Relaxed surfaces of Cd2Gd3Bi3TeO13 (C2/m)

Miller indices refer to the conventional cell with roughly a = 26.3 Å, b = 5.6 Å, c = 11.1 Å, beta = 104.8°. A slab's termination, or an adsorbate's site, needn't be the most stable one. Unless it was free, the lattice is the bulk crystal's, which may come from another functional.

A (100) slab with BiGd3TeO7 beyond the crystal's formula (22 Bi, 14 Cd, 24 Gd, 98 O and 8 Te atoms), relaxed in r2SCAN:
166
Lattice="11.08 0 0 0 11.0758 0 0 0 41.0489" pbc="T T F"
Bi 6.424 10.72 8.087
O 4.964 0.769 8.946
Bi 3.723 8.459 9.241
O 5.715 9.158 9.297
O 7.816 0.463 9.362
Bi 3.744 2.612 9.388
O 5.545 3.508 9.676
Cd 7.347 2.403 10.084
O 3.876 6.811 10.372
O 3.333 9.6 10.936
O 3.372 1.315 11.044
O 3.326 4.133 11.04
Bi 1.564 5.333 11.208
O 7.541 4.126 11.328
Bi 1.537 11.037 11.306
Gd 5.419 5.336 11.355
Gd 5.25 10.876 11.397
O 7.374 6.634 11.503
O 7.339 9.864 11.646
Te 8.969 10.727 11.552
Te 8.888 5.521 11.846
O 8.483 1.408 12.007
O 1.617 6.804 12.641
O 1.333 1.326 12.846
O 1.336 4.117 12.851
O 1.456 9.67 12.872
O 5.348 1.292 13.016
Gd 3.386 2.691 13.046
O 5.136 6.795 13.142
Gd 3.361 8.22 13.132
O 5.145 9.59 13.144
O 5.246 4.052 13.166
O 9.091 4.248 13.332
O 9.207 6.864 13.265
O 9.471 10.123 13.265
Gd 6.979 8.121 13.379
Gd 7.076 2.781 13.498
Cd 10.848 2.792 13.615
Cd 10.955 8.271 13.67
Cd 1.481 5.476 14.723
Cd 1.431 11.05 14.743
Gd 5.315 10.985 14.991
O 3.256 1.37 15.051
O 3.229 3.939 15.11
Gd 5.22 5.454 15.061
O 3.24 9.504 15.134
O 7.222 1.294 15.205
O 7.086 6.813 15.247
O 3.181 6.938 15.159
O 7.123 9.561 15.222
O 10.716 1.39 15.313
O 7.08 4.074 15.338
Gd 8.989 5.488 15.395
O 10.977 4.105 15.529
O 10.966 6.905 15.478
Gd 8.973 10.893 15.494
O 11.016 9.625 15.603
Te 3.491 2.645 16.555
Te 3.478 8.246 16.606
O 4.946 1.382 16.985
Bi 10.715 2.669 17.033
Gd 7.017 2.655 17.083
O 4.846 3.953 17.121
O 4.888 6.944 17.069
Gd 6.991 8.191 17.056
Bi 10.769 8.195 17.132
O 4.914 9.522 17.071
O 8.962 1.237 17.439
O 8.994 4.006 17.395
O 8.978 6.81 17.397
O 8.968 9.539 17.424
Cd 5.039 5.464 18.84
Cd 5.05 11.008 18.81
Bi 8.579 5.43 19.031
Bi 8.572 10.954 19.075
O 6.879 1.276 19.213
O 6.854 4.031 19.169
O 6.877 6.819 19.187
O 6.85 9.577 19.16
O 4.368 1.461 20.414
Bi 2.635 2.874 20.353
Bi 2.635 8.412 20.359
O 4.369 6.995 20.45
O 4.438 4.104 20.639
O 4.441 9.646 20.6
Bi 6.173 2.689 20.7
Bi 6.176 8.23 20.685
O 1.924 4.286 21.838
O 1.956 1.531 21.885
O 1.954 7.064 21.877
O 1.93 9.822 21.855
Bi 0.228 0.136 22.007
Bi 0.231 5.685 21.964
Cd 3.77 0.101 22.213
Cd 3.752 5.633 22.242
O 10.889 1.557 23.639
O 10.91 4.325 23.608
O 10.908 7.103 23.609
O 10.908 9.833 23.637
O 3.966 1.612 23.939
Bi 9.109 8.449 23.905
Gd 1.785 2.912 23.963
Bi 9.164 2.893 24.008
O 3.876 7.115 23.984
Gd 1.809 8.448 23.982
O 3.917 9.693 23.97
O 3.85 4.183 24.068
Te 5.322 8.387 24.439
Te 5.311 2.929 24.517
O 8.856 7.017 25.431
O 8.922 1.461 25.515
Gd 10.894 5.744 25.534
Gd 10.897 0.076 25.641
O 8.921 9.741 25.555
O 1.719 1.493 25.7
O 9.142 4.176 25.737
O 1.567 4.27 25.847
O 1.653 7.08 25.824
O 1.727 9.837 25.78
O 5.551 7.133 25.917
O 5.631 9.699 25.874
Gd 3.592 0.12 25.982
O 5.571 1.636 25.967
O 5.52 4.201 26.017
Gd 3.473 5.654 26.069
Cd 7.323 0.095 26.317
Cd 7.358 5.589 26.316
Cd 9.034 2.782 27.427
Cd 8.908 8.374 27.363
Gd 1.716 2.772 27.547
Gd 1.842 8.541 27.644
O 10.811 1.288 27.728
O 10.305 6.424 27.781
O 10.684 9.743 27.773
O 3.529 1.509 27.884
O 3.639 7.053 27.909
Gd 5.445 8.409 27.914
O 3.69 9.852 27.892
Gd 5.381 2.873 28.049
O 3.433 4.277 28.052
O 7.523 1.442 28.179
O 7.383 4.219 28.229
O 7.366 6.959 28.173
O 7.198 9.824 28.379
O 0.31 4.128 29.062
Te 11.008 0 29.198
O 1.413 6.822 29.319
Te 10.905 5.894 29.463
O 1.451 9.976 29.532
Gd 3.428 0.205 29.702
O 1.29 1.385 29.733
Gd 3.484 5.782 29.671
Bi 7.266 0.222 29.812
Bi 7.23 5.597 29.753
O 5.497 1.356 29.92
O 5.329 4.249 30.134
O 5.487 7.005 30.058
O 4.932 9.756 30.66
Cd 1.538 3.053 30.942
O 3.37 2.026 31.455
O 1.793 5.052 31.456
Bi 5.184 2.891 31.77
Bi 5.314 8.15 31.791
O 3.412 7.297 31.936
O 4.395 4.579 32.937
Bi 2.748 5.728 33.154

A (100) slab (6 Bi, 4 Cd, 6 Gd, 26 O and 2 Te atoms), relaxed in r2SCAN:
44
Lattice="5.5379 0 0 0 11.08 0 0 0 28.3757" pbc="T T F"
Bi 0.221 6.041 7.764
O 0.983 7.796 8.367
O 4.117 5.547 9.011
Bi 2.811 3.585 9.347
O 1.424 5.213 9.266
Cd 2.638 7.213 9.696
O 4.159 3.376 10.923
O 1.416 3.218 10.956
O 4.182 7.361 11.249
Bi 0.046 1.467 11.296
Gd 5.515 5.259 11.384
O 1.199 7.292 11.46
Te 5.507 8.772 11.788
O 1.379 1.289 12.862
O 4.209 1.373 12.86
Gd 2.765 3.278 13.062
O 1.365 5.097 13.133
O 4.141 5.152 13.126
O 4.235 8.98 13.244
O 1.257 9.081 13.247
Gd 2.752 6.994 13.393
Cd 2.773 10.78 13.631
Cd 5.533 1.376 14.753
Gd 0.013 5.163 14.992
O 1.507 3.075 15.138
O 4.068 3.177 15.142
O 4.161 7.005 15.26
O 1.399 7.059 15.253
Gd 0.001 8.879 15.323
O 4.097 10.785 15.526
O 1.389 10.866 15.522
Te 2.795 3.384 16.597
O 1.565 4.865 16.925
Gd 2.787 6.898 17.001
O 4.12 4.796 17.137
Bi 2.721 10.69 17.089
O 1.347 8.939 17.43
O 4.143 8.78 17.462
Cd 0.126 4.943 18.689
Bi 5.491 8.571 19.039
O 1.341 6.945 19.121
O 4.186 6.609 19.374
O 1.781 4.36 20.018
Bi 2.543 6.115 20.622

A (100) slab with BiCd2Gd3TeO9 beyond the crystal's formula (22 Bi, 16 Cd, 24 Gd, 100 O and 8 Te atoms), relaxed in r2SCAN:
170
Lattice="11.0758 0 0 5.5379 11.08 0 0 0 41.0489" pbc="T T F"
Bi 5.186 5.019 7.485
O 4.397 3.361 8.299
O 7.07 5.349 8.496
O 4.464 6.255 8.957
Bi 7.869 7.265 9.018
Bi 13.758 7.51 9.366
O 12.803 5.73 9.572
Cd 2.875 3.909 9.685
Cd 8.372 4.03 9.737
O 9.321 6.216 9.915
O 6.87 7.655 10.815
O 12.114 7.9 11.005
O 3.944 7.766 11.057
O 12.367 3.588 11.228
O 9.831 3.675 11.315
O 6.781 3.864 11.274
Gd 11.153 5.701 11.29
Bi 5.443 9.546 11.28
Bi 11.265 9.801 11.275
Gd 5.416 5.846 11.446
O 4.244 3.826 11.454
Te 5.538 2.37 11.741
Te 11.071 2.208 11.789
O 9.704 9.447 12.537
O 6.877 9.679 12.778
O 15.24 9.728 12.886
O 12.437 9.899 12.935
O 9.671 5.981 13.046
O 12.448 5.879 13.11
Gd 8.223 7.723 13.112
Gd 13.77 7.774 13.114
O 4.245 1.944 13.167
O 1.267 2.014 13.241
O 6.811 2.137 13.186
O 6.842 5.944 13.151
O 4.105 5.972 13.197
O 9.777 2.043 13.25
Gd 2.741 4.04 13.415
Gd 8.281 4.105 13.381
Cd 2.759 0.214 13.542
Cd 8.33 0.344 13.674
Cd 11.049 9.665 14.741
Cd 5.508 9.68 14.752
Gd 11.037 5.885 14.971
Gd 5.486 5.885 15.053
O 6.973 7.919 15.131
O 9.529 7.927 15.106
O 12.483 7.918 15.137
O 4.116 4.013 15.24
O 6.894 4.052 15.248
O 9.65 4.069 15.226
O 3.977 7.929 15.15
Gd 5.52 2.171 15.295
Gd 11.049 2.179 15.336
O 12.423 4.027 15.256
O 1.401 0.215 15.428
O 4.104 0.17 15.394
O 6.928 0.238 15.509
O 9.659 0.209 15.54
Te 8.271 7.672 16.592
Te 13.781 7.654 16.604
Bi 2.754 0.372 17.012
Gd 2.729 4.119 17.031
Gd 8.274 4.159 17.025
Bi 8.275 0.417 17.095
O 4.007 6.248 17.096
O 12.514 6.221 17.055
O 6.988 6.26 17.087
O 9.563 6.272 17.072
O 4.127 2.137 17.336
O 1.355 2.14 17.383
O 6.893 2.203 17.372
O 9.654 2.207 17.374
Cd 5.506 6.057 18.819
Cd 11.05 6.062 18.807
Bi 5.504 2.511 18.98
Bi 11.04 2.519 18.997
O 4.114 4.215 19.144
O 6.878 4.235 19.182
O 9.659 4.25 19.17
O 12.421 4.222 19.155
Bi 13.874 8.43 20.38
Bi 8.337 8.457 20.387
O 6.991 6.702 20.496
O 12.528 6.664 20.502
O 4.086 6.64 20.557
O 9.625 6.678 20.551
Bi 2.74 4.886 20.667
Bi 8.279 4.913 20.674
O 6.964 9.127 21.909
O 9.733 9.12 21.897
O 12.494 9.093 21.882
O 15.276 9.108 21.871
Bi 5.574 10.831 22.073
Bi 11.113 10.824 22.057
Cd 5.572 7.285 22.235
Cd 11.104 7.28 22.246
O 1.412 0.125 23.717
O 4.184 0.122 23.669
O 6.961 0.054 23.679
O 9.723 0.059 23.681
Bi 8.341 1.845 23.957
Bi 2.785 1.89 24.041
O 4.09 7.082 23.966
O 7.071 7.094 23.957
O 9.639 7.121 23.997
O 12.591 7.07 23.98
Gd 8.348 9.222 24.023
Gd 13.879 9.183 24.029
Te 8.372 5.688 24.45
Te 13.883 5.669 24.46
O 9.687 2.024 25.544
O 6.956 2.054 25.511
O 4.139 2.047 25.625
Gd 5.566 0.083 25.718
O 1.436 2.092 25.658
Gd 11.095 0.09 25.76
O 6.962 9.328 25.813
O 9.73 9.314 25.796
O 12.503 9.273 25.827
O 15.26 9.289 25.805
O 4.105 5.422 25.921
O 7.101 5.414 25.903
O 9.67 5.424 25.916
O 12.625 5.415 25.946
Gd 5.592 7.457 26.001
Gd 11.117 7.456 26.083
Cd 5.569 3.662 26.301
Cd 11.105 3.677 26.312
Cd 8.285 1.919 27.378
Cd 2.781 2.047 27.511
Gd 8.336 9.302 27.639
Gd 13.872 9.237 27.673
O 4.273 0.246 27.811
O 6.839 0.22 27.801
O 9.805 0.125 27.866
O 1.294 0.318 27.886
Gd 2.855 5.618 27.941
Gd 8.383 5.568 27.94
O 4.236 7.398 27.902
O 6.973 7.37 27.857
O 9.706 7.464 27.943
O 12.482 7.36 28.006
O 9.715 3.443 28.118
O 6.912 3.615 28.166
O 4.2 3.662 28.275
O 12.449 3.894 28.514
Te 5.546 0.054 29.263
Te 5.539 10.972 29.312
Gd 5.661 7.496 29.608
O 6.834 9.516 29.599
O 12.323 9.666 29.733
Bi 10.888 3.541 29.778
Bi 5.634 3.796 29.773
Gd 11 7.641 29.763
O 15.372 9.478 29.778
O 9.786 9.754 29.826
O 10.04 5.442 30.047
O 7.133 5.576 29.997
O 4.208 5.686 30.237
O 12.833 7.129 31.137
Cd 13.78 9.319 31.319
Cd 8.203 9.433 31.369
O 9.351 7.611 31.48
Bi 8.395 5.832 31.687
Bi 3.208 6.079 32.034
O 6.615 7.086 32.097
O 4.011 7.993 32.552
O 6.682 9.98 32.755
Bi 5.892 8.323 33.568

A (100) slab with BiCd2Gd3TeO9 beyond the crystal's formula (22 Bi, 16 Cd, 24 Gd, 100 O and 8 Te atoms), relaxed in r2SCAN:
170
Lattice="11.0758 0 0 5.5379 11.08 0 0 0 41.0489" pbc="T T F"
Bi 5.196 4.983 7.482
O 4.418 3.321 8.3
O 7.131 5.321 8.428
O 4.504 6.212 8.973
Bi 7.864 7.28 8.993
Bi 13.775 7.47 9.369
O 12.825 5.686 9.561
Cd 2.899 3.872 9.697
Cd 8.349 4.167 9.82
O 9.355 6.259 9.873
O 6.876 7.605 10.792
O 12.134 7.864 10.983
O 3.954 7.733 11.062
O 9.857 3.621 11.191
O 12.385 3.565 11.256
O 6.771 3.832 11.272
Gd 11.172 5.676 11.291
Bi 5.442 9.518 11.277
Bi 11.268 9.762 11.259
O 4.247 3.792 11.466
Gd 5.407 5.819 11.465
Te 11.095 2.17 11.776
Te 5.531 2.328 11.755
O 9.698 9.401 12.501
O 6.874 9.627 12.771
O 15.233 9.723 12.871
O 12.431 9.868 12.923
O 9.671 5.921 13.018
O 6.843 5.911 13.15
O 12.451 5.858 13.105
Gd 8.23 7.685 13.109
Gd 13.774 7.753 13.126
O 4.248 1.904 13.173
O 1.276 1.957 13.239
O 6.815 2.108 13.186
O 9.784 2.063 13.21
O 4.102 5.946 13.209
Gd 2.744 4.01 13.431
Gd 8.276 4.07 13.41
Cd 2.755 0.168 13.558
Cd 8.326 0.326 13.668
Cd 11.054 9.635 14.745
Cd 5.504 9.651 14.754
Gd 11.041 5.853 14.977
Gd 5.49 5.857 15.069
O 3.982 7.914 15.148
O 6.981 7.886 15.12
O 9.537 7.887 15.084
O 12.488 7.888 15.133
O 4.122 3.983 15.245
O 9.653 4.039 15.23
Gd 5.519 2.134 15.321
Gd 11.058 2.146 15.345
O 6.898 4.024 15.253
O 12.427 4.001 15.252
O 4.102 0.131 15.393
O 1.394 0.17 15.434
O 6.925 0.204 15.498
O 9.656 0.201 15.505
Te 8.279 7.643 16.584
Te 13.783 7.625 16.606
Bi 2.752 0.348 17.024
Gd 2.734 4.088 17.046
Gd 8.282 4.127 17.044
O 12.516 6.192 17.048
Bi 8.282 0.397 17.087
O 4.013 6.223 17.086
O 6.993 6.238 17.086
O 9.572 6.244 17.06
O 4.13 2.105 17.336
O 1.366 2.113 17.373
O 6.906 2.167 17.369
O 9.659 2.175 17.368
Cd 5.511 6.043 18.828
Cd 11.054 6.046 18.816
Bi 5.511 2.499 18.989
Bi 11.047 2.505 19
O 4.116 4.205 19.144
O 6.89 4.223 19.177
O 9.661 4.236 19.168
O 12.433 4.211 19.155
Bi 13.869 8.437 20.378
Bi 8.332 8.457 20.386
O 4.091 6.647 20.549
O 6.987 6.695 20.503
O 9.63 6.675 20.548
O 12.523 6.667 20.505
Bi 2.745 4.885 20.667
Bi 8.284 4.905 20.675
O 6.962 9.137 21.909
O 9.721 9.131 21.898
O 12.493 9.106 21.885
O 15.263 9.119 21.875
Bi 5.567 10.843 22.064
Bi 11.106 10.837 22.052
Cd 5.567 7.299 22.224
Cd 11.1 7.295 22.237
O 4.174 0.149 23.68
O 6.956 0.087 23.685
O 9.71 0.095 23.683
O 1.41 0.157 23.717
Bi 2.787 1.914 24.029
Bi 8.333 1.865 23.966
O 4.084 7.104 23.966
O 7.065 7.119 23.967
O 12.581 7.098 23.993
O 9.638 7.15 24.005
Gd 13.872 9.214 24.008
Gd 8.343 9.254 24.007
Te 8.37 5.717 24.447
Te 13.874 5.699 24.469
O 6.96 2.061 25.548
O 4.146 2.092 25.619
O 9.69 2.058 25.555
Gd 5.558 0.116 25.707
Gd 11.096 0.128 25.732
O 1.437 2.131 25.659
O 9.726 9.341 25.801
O 12.5 9.303 25.823
O 15.255 9.318 25.8
O 6.956 9.359 25.808
O 7.096 5.428 25.905
O 4.097 5.456 25.933
O 9.665 5.454 25.92
O 12.617 5.455 25.969
Gd 5.588 7.485 25.984
Gd 11.113 7.489 26.076
Cd 5.573 3.691 26.299
Cd 11.1 3.707 26.308
Cd 8.29 1.936 27.385
Cd 2.785 2.094 27.495
Gd 8.334 9.332 27.621
Gd 13.878 9.272 27.642
O 6.831 0.198 27.843
O 4.263 0.305 27.813
O 6.976 7.396 27.843
O 9.8 0.154 27.867
O 1.292 0.358 27.88
Gd 8.38 5.589 27.927
Gd 2.848 5.657 27.944
O 4.235 7.431 27.903
O 9.702 7.484 27.948
O 12.482 7.421 28.035
O 9.722 3.474 28.131
O 6.92 3.619 28.182
O 4.203 3.715 28.282
O 12.455 3.941 28.552
Te 5.52 0.093 29.277
Te 5.547 11.014 29.298
Gd 5.67 7.523 29.588
O 6.831 9.55 29.586
Bi 10.885 3.58 29.794
Bi 5.635 3.824 29.776
Gd 10.982 7.666 29.762
O 15.382 9.51 29.781
O 9.768 9.777 29.797
O 12.296 9.722 29.862
O 7.123 5.609 29.991
O 10.019 5.478 30.07
O 4.202 5.738 30.261
O 12.798 7.083 31.18
Cd 13.804 9.175 31.233
Cd 8.179 9.47 31.355
O 9.328 7.657 31.492
Bi 8.378 5.872 31.684
Bi 3.213 6.063 32.06
O 6.573 7.13 32.08
O 15.022 8.022 32.625
O 6.66 10.022 32.752
Bi 5.882 8.359 33.57

A (100) slab with Bi3Gd3TeO11 beyond the crystal's formula (24 Bi, 14 Cd, 24 Gd, 102 O and 8 Te atoms), relaxed in r2SCAN:
172
Lattice="11.08 0 0 0 11.0758 0 0 0 41.0489" pbc="T T F"
Bi 5.723 10.613 7.665
Bi 5.952 5.472 8.033
O 4.185 6.489 8.04
O 7.575 10.023 8.143
O 5.29 0.961 9.118
O 5.088 9.13 9.052
Bi 3.282 8.042 9.248
Bi 3.761 2.518 9.332
O 5.396 3.912 9.299
Cd 7.245 8.415 9.522
O 6.747 6.366 9.725
O 3.465 6.778 10.9
O 3.386 1.287 11.002
O 3.333 3.982 11.036
O 3.267 9.572 11.065
Bi 1.582 5.243 11.261
Bi 1.528 10.826 11.319
Gd 5.26 5.25 11.392
O 7.312 9.498 11.392
Gd 5.241 10.889 11.405
O 7.266 0.983 11.584
O 7.371 4.324 11.74
Te 9.045 5.086 11.817
Te 8.733 10.881 11.853
O 8.797 6.789 12.533
O 1.411 6.623 12.817
O 1.455 1.049 12.949
O 1.305 3.912 12.856
O 1.264 9.429 12.862
Gd 3.324 8.094 12.997
Gd 3.292 2.542 13.071
O 5.26 6.699 13.101
O 5.098 1.142 13.229
O 5.14 3.905 13.18
O 5.14 9.486 13.203
O 9.133 1.11 13.308
O 8.966 9.611 13.334
Gd 6.946 2.468 13.43
O 9.405 4.202 13.423
Cd 10.742 8.091 13.514
Gd 6.98 8.184 13.476
Cd 10.913 2.472 13.744
Cd 1.384 5.314 14.712
Cd 1.41 10.798 14.778
Gd 5.236 5.306 14.987
O 3.177 6.767 15.102
Gd 5.139 10.85 15.073
O 3.121 1.257 15.213
O 3.182 3.837 15.174
O 3.164 9.332 15.169
O 7.03 1.134 15.296
O 7.057 3.881 15.309
O 7.168 6.68 15.256
O 10.65 6.757 15.315
O 6.999 9.458 15.363
Gd 8.897 10.862 15.369
Gd 8.898 5.199 15.534
O 10.863 9.452 15.5
O 10.858 1.191 15.617
O 10.99 3.933 15.734
Te 3.399 2.563 16.622
Te 3.417 8.024 16.584
O 4.89 6.768 17.021
Bi 10.686 8.038 16.99
O 4.83 1.263 17.117
Gd 6.905 2.492 17.077
O 4.836 3.824 17.145
Gd 6.943 8.034 17.064
Bi 10.723 2.502 17.208
O 4.778 9.324 17.192
O 8.938 9.366 17.439
O 8.861 1.059 17.471
O 8.897 3.83 17.491
O 8.906 6.573 17.499
Cd 5.026 5.361 18.803
Cd 5.012 10.897 18.834
Bi 8.551 5.247 19.114
Bi 8.561 10.781 19.056
O 6.816 3.908 19.192
O 6.814 9.438 19.166
O 6.879 1.101 19.306
O 6.884 6.645 19.289
Bi 2.66 2.949 20.334
O 4.355 7 20.346
Bi 2.659 8.481 20.346
O 4.351 1.456 20.387
Bi 6.157 2.579 20.729
O 4.466 4.072 20.677
Bi 6.158 8.123 20.717
O 4.462 9.604 20.717
O 1.938 4.427 21.757
O 1.933 9.959 21.774
Bi 0.266 0.281 21.949
O 2.001 1.62 21.871
O 2.003 7.166 21.897
Bi 0.257 5.823 22.007
Cd 3.805 5.707 22.229
Cd 3.791 0.168 22.26
O 11 1.698 23.572
O 11.036 4.469 23.591
O 10.959 7.237 23.624
O 10.991 10.031 23.564
O 3.98 1.704 23.918
Bi 9.173 3.026 23.854
O 3.987 4.265 23.946
O 4.039 7.28 23.871
Gd 1.911 3.036 23.986
Gd 1.874 8.57 23.999
O 3.927 9.836 24.043
Bi 9.211 8.564 24.073
Te 5.418 2.965 24.441
Te 5.4 8.58 24.478
O 8.906 1.594 25.328
O 9.04 4.335 25.446
Gd 10.998 0.328 25.529
O 9.035 7.151 25.562
Gd 11 5.741 25.693
O 1.818 7.146 25.7
O 9.247 9.846 25.748
O 1.759 1.647 25.754
O 5.697 4.272 25.85
O 1.787 4.394 25.767
O 1.649 9.924 25.807
O 5.634 1.691 25.889
O 5.654 7.273 25.894
Gd 3.679 5.754 25.99
O 5.64 9.837 25.961
Gd 3.58 0.222 26.076
Cd 7.408 5.805 26.285
Cd 7.433 0.214 26.351
Cd 8.985 3.054 27.319
Cd 9.156 8.512 27.55
O 10.483 1.316 27.641
Gd 1.872 3.061 27.633
Gd 1.837 8.419 27.587
O 10.931 6.99 27.729
O 3.719 4.387 27.834
O 10.765 4.415 27.755
O 3.678 1.623 27.883
O 3.678 7.118 27.86
Gd 5.525 2.987 27.992
O 3.557 9.905 27.961
O 7.362 4.479 28.115
Gd 5.493 8.51 28.066
O 7.509 1.616 28.206
O 7.553 7.175 28.201
O 7.406 9.981 28.246
O 0.02 9.808 28.535
Te 10.852 0.437 29.248
Te 0.085 5.721 29.21
O 1.445 1.203 29.316
O 1.552 4.544 29.479
Gd 3.556 0.278 29.67
Gd 3.576 5.716 29.658
Bi 7.289 5.778 29.744
O 1.504 7.104 29.67
Bi 7.234 0.286 29.801
O 5.483 1.546 30.028
O 5.552 7.033 29.997
O 5.431 4.242 30.062
O 5.351 9.826 30.163
O 2.064 10.24 31.335
Cd 1.569 8.19 31.539
Bi 5.054 3.01 31.731
O 3.419 1.615 31.763
Bi 5.532 8.562 31.814
O 3.524 4.567 31.945
O 3.727 7.471 32.005
O 1.24 6.583 32.92
Bi 2.859 0.057 33.028
O 4.625 10.111 33.022
Bi 3.092 5.992 33.396

A (100) slab with Bi3Gd3TeO11 beyond the crystal's formula (24 Bi, 14 Cd, 24 Gd, 102 O and 8 Te atoms), relaxed in r2SCAN:
172
Lattice="5.5379 0 0 0 22.16 0 0 0 41.0489" pbc="T T F"
Bi 5.157 6 7.733
O 1.836 16.751 8.118
O 4.349 7.728 8.338
Bi 0.226 17.937 8.482
O 3.93 5.1 9.142
O 1.22 5.486 9.075
Bi 2.86 15.152 9.072
O 4.59 16.398 9.232
Bi 2.452 3.539 9.329
Cd 2.692 7.134 9.667
O 0.754 18.496 10.425
O 1.775 15.21 10.791
O 3.767 3.208 10.937
O 1.036 3.298 10.928
O 4.334 14.307 11.086
Bi 5.151 12.417 11.249
Bi 5.34 1.465 11.287
O 1.119 7.298 11.257
Gd 5.315 5.226 11.372
O 4.091 7.24 11.393
Gd 5.38 16.306 11.49
O 4.013 18.254 11.592
Te 5.097 19.773 11.675
Te 5.347 8.714 11.752
O 1.284 1.226 12.745
O 1.062 12.613 12.689
O 3.868 12.234 12.842
Gd 2.619 14.414 12.934
O 4.135 1.465 12.962
O 0.913 19.547 12.954
Gd 2.565 3.278 13.066
O 1.175 5.115 13.13
O 3.96 5.081 13.109
O 1.109 8.992 13.193
O 4.087 8.969 13.228
O 1.217 16.244 13.243
O 3.997 16.142 13.266
O 3.968 20.205 13.276
Gd 2.584 6.964 13.39
Gd 2.639 17.99 13.509
Cd 2.485 10.742 13.583
Cd 2.717 21.929 13.583
Cd 5.316 12.449 14.674
Cd 5.467 1.326 14.768
Gd 5.349 5.145 14.998
O 1.25 3.044 15.144
O 1.354 14.197 15.106
Gd 5.382 16.188 15.085
O 3.798 3.236 15.159
O 1.195 7.025 15.245
O 3.92 14.141 15.163
O 3.954 6.957 15.255
Gd 5.325 8.849 15.295
O 3.972 18.058 15.334
Gd 5.332 19.882 15.301
O 1.368 21.671 15.326
O 1.2 18.093 15.353
O 3.867 10.75 15.454
O 1.152 10.862 15.458
O 4.08 22.007 15.607
Te 2.555 3.384 16.612
Te 2.599 14.404 16.574
O 1.294 4.827 16.987
Gd 2.58 6.898 17.021
Bi 2.536 10.671 17.021
Bi 2.587 21.714 17.028
O 1.296 15.83 17.11
O 3.85 15.83 17.124
Gd 2.552 17.945 17.086
O 3.848 4.767 17.234
O 4.014 8.829 17.383
O 1.228 8.892 17.369
O 1.063 19.933 17.417
O 3.854 19.96 17.401
Cd 5.377 5.007 18.814
Cd 5.421 16.071 18.814
Bi 5.357 8.557 18.985
Bi 5.304 19.63 19.021
O 1.148 6.847 19.147
O 4.003 17.869 19.146
O 3.945 6.838 19.225
O 1.202 17.961 19.279
O 1.466 4.347 20.3
Bi 2.885 13.73 20.348
Bi 2.946 2.661 20.375
O 1.466 15.46 20.442
O 4.076 15.515 20.614
Bi 2.577 6.168 20.685
Bi 2.658 17.244 20.709
O 4.058 4.482 20.762
O 1.576 1.989 21.832
O 4.343 13.014 21.777
O 4.373 1.981 21.917
O 1.541 13.107 21.915
Bi 0.241 11.347 22.04
Bi 0.162 0.271 22.073
Cd 0.145 3.82 22.248
Cd 0.122 14.905 22.243
O 4.484 11.047 23.644
O 1.5 -0.002 23.674
O 1.693 11.018 23.662
O 4.287 22.091 23.689
O 1.67 4.057 23.831
O 1.696 15.15 23.933
O 4.249 15.149 23.946
Gd 2.938 1.926 24.038
Bi 2.956 9.264 24.036
Gd 2.994 13.034 23.972
Bi 2.992 20.311 24.035
O 4.224 3.998 24.075
Te 2.964 5.441 24.451
Te 2.945 16.575 24.482
O 1.46 8.968 25.454
O 4.381 20.112 25.594
O 1.665 20.241 25.606
O 4.172 9.313 25.739
O 1.573 12.923 25.724
O 4.345 12.888 25.706
O 4.325 1.798 25.813
O 1.566 1.866 25.806
Gd 0.213 11.1 25.761
Gd 0.197 22.134 25.762
O 1.721 5.588 25.905
O 4.269 5.781 25.918
O 1.623 16.842 25.89
Gd 0.163 14.793 25.972
O 4.19 16.781 25.95
Gd 0.17 3.677 26.062
Cd 0.065 7.493 26.295
Cd 0.222 18.531 26.381
Cd 2.819 9.049 27.478
Gd 2.907 12.992 27.55
Cd 3.048 20.24 27.472
Gd 2.935 1.857 27.67
O 1.583 10.782 27.784
O 4.328 14.738 27.814
O 1.547 14.839 27.791
O 1.432 22.011 27.831
O 4.345 3.706 27.93
O 4.411 21.99 27.863
O 1.56 3.74 27.953
Gd 2.957 5.543 27.998
O 1.395 7.364 28.105
O 4.639 11.44 28.105
Gd 2.924 16.567 28.122
O 1.672 18.744 28.211
O 4.246 7.586 28.315
O 4.479 18.369 28.369
Te 0.174 0.107 29.305
Te 0.452 11.211 29.386
O 1.537 12.731 29.471
Gd 0.164 14.675 29.568
O 1.43 1.58 29.667
Gd 0.204 3.593 29.689
O 4.401 1.522 29.8
Bi 0.186 7.353 29.778
Bi 0.392 18.565 29.807
O 1.209 16.674 29.971
O 4.481 5.519 30.136
O 1.749 5.614 30.126
O 3.765 15.768 30.265
O 4.793 12.485 30.635
Cd 2.83 1.683 31.392
Bi 3.067 5.278 31.733
O 0.945 14.591 31.829
O 1.591 3.717 31.915
O 4.301 3.33 31.991
Bi 2.682 15.829 31.986
Bi 5.316 13.047 32.578
O 1.172 1.088 32.721
O 3.699 14.223 32.938
Bi 0.367 2.817 33.327
